Relaxed surfaces of ClCd7Se2S6Zn2OH (P21/m)

Miller indices refer to the conventional cell with roughly a = 4.1 Å, b = 4.1 Å, c = 53.7 Å, beta = 91.8°. A slab's termination, or an adsorbate's site, needn't be the most stable one. Unless it was free, the lattice is the bulk crystal's, which may come from another functional.

A (001) slab (14 Cd, 2 Cl, 2 H, 2 O, 12 S, 4 Se and 4 Zn atoms), relaxed in r2SCAN+rVV10:
40
Lattice="4.0853 0 0 0 4.0981 0 0 0 65.9877" pbc="T T F"
Cl 2.758 3.074 6.821
Cd 0.715 3.074 8.266
Se 0.715 1.025 9.884
Cd 2.758 1.025 11.519
S 2.758 3.074 13.007
Zn 0.715 3.074 14.206
S 0.715 1.025 15.397
Cd 2.758 1.025 16.887
S 2.757 3.074 18.369
Cd 0.715 3.074 19.857
S 0.714 1.025 21.338
Cd 2.757 1.025 22.827
S 2.76 3.074 24.309
Cd 0.72 3.074 25.801
Se 0.692 1.025 27.427
Cd 2.725 1.025 29.058
S 2.818 3.074 30.55
Zn 0.849 3.074 31.765
H 3.594 1.025 32.057
O 0.464 1.025 32.21
O 1.283 3.074 33.777
H 2.238 3.074 33.931
Zn 0.898 1.025 34.222
S 3.015 1.025 35.437
Cd 3.107 3.074 36.93
Se 1.055 3.074 38.561
Cd 1.027 1.025 40.187
S 3.073 1.025 41.679
Cd 3.076 3.074 43.161
S 1.033 3.074 44.65
Cd 1.033 1.025 46.13
S 3.075 1.025 47.619
Cd 3.075 3.074 49.1
S 1.032 3.074 50.591
Zn 1.032 1.025 51.782
S 3.075 1.025 52.981
Cd 3.075 3.074 54.469
Se 1.032 3.074 56.104
Cd 1.032 1.025 57.722
Cl 3.075 1.025 59.166

A (001) slab (28 Cd, 4 Cl, 4 H, 4 O, 24 S, 8 Se and 8 Zn atoms), relaxed in r2SCAN+rVV10 with the first 44 atoms held:
80
Lattice="4.0853 0 0 0 4.0981 0 0 0 119.5666" pbc="T T F"
H 3.607 1.025 32.033
O 0.467 1.025 32.206
O 1.28 3.074 33.781
H 2.226 3.074 33.954
Zn 0.884 1.025 34.215
S 3 1.025 35.437
Cd 3.089 3.074 36.91
Se 1.038 3.074 38.517
Cd 1.017 1.025 40.118
S 3.061 1.025 41.585
Cd 3.063 3.074 43.043
S 1.02 3.074 44.507
Cd 1.019 1.025 45.963
S 3.062 1.025 47.426
Cd 3.062 3.074 48.883
S 1.019 3.074 50.347
Zn 1.019 1.025 51.533
S 3.061 1.025 52.727
Cd 3.062 3.074 54.187
Se 1.019 3.074 55.797
Cd 1.02 1.025 57.394
Cl 3.063 1.025 58.798
Cl 1.022 3.074 60.769
Cd 3.065 3.074 62.173
Se 3.066 1.025 63.769
Cd 1.023 1.025 65.379
S 1.024 3.074 66.84
Zn 3.066 3.074 68.034
S 3.066 1.025 69.22
Cd 1.024 1.025 70.684
S 1.023 3.074 72.14
Cd 3.066 3.074 73.604
S 3.065 1.025 75.06
Cd 1.023 1.025 76.524
S 1.024 3.074 77.982
Cd 3.068 3.074 79.448
Se 3.047 1.025 81.05
Cd 0.996 1.025 82.657
S 1.085 3.074 84.129
Zn 3.202 3.074 85.352
H 1.859 1.025 85.612
O 2.805 1.025 85.785
O 3.618 3.074 87.36
H 0.479 3.074 87.533
Cl 2.763 3.074 6.783
Cd 0.72 3.074 8.228
Se 0.721 1.025 9.847
Cd 2.763 1.025 11.483
S 2.764 3.074 12.972
Zn 0.721 3.074 14.172
S 0.721 1.025 15.365
Cd 2.764 1.025 16.858
S 2.764 3.074 18.341
Cd 0.721 3.074 19.831
S 0.721 1.025 21.314
Cd 2.763 1.025 22.805
S 2.767 3.074 24.29
Cd 0.726 3.074 25.784
Se 0.7 1.025 27.413
Cd 2.732 1.025 29.047
S 2.828 3.074 30.543
Zn 0.863 3.074 31.767
Zn 3.223 1.025 87.8
S 1.257 1.025 89.023
Cd 1.353 3.074 90.52
Se 3.386 3.074 92.154
Cd 3.359 1.025 93.783
S 1.318 1.025 95.277
Cd 1.322 3.074 96.762
S 3.364 3.074 98.252
Cd 3.364 1.025 99.735
S 1.321 1.025 101.226
Cd 1.321 3.074 102.709
S 3.364 3.074 104.201
Zn 3.364 1.025 105.394
S 1.322 1.025 106.595
Cd 1.322 3.074 108.084
Se 3.365 3.074 109.72
Cd 3.365 1.025 111.338
Cl 1.322 1.025 112.783
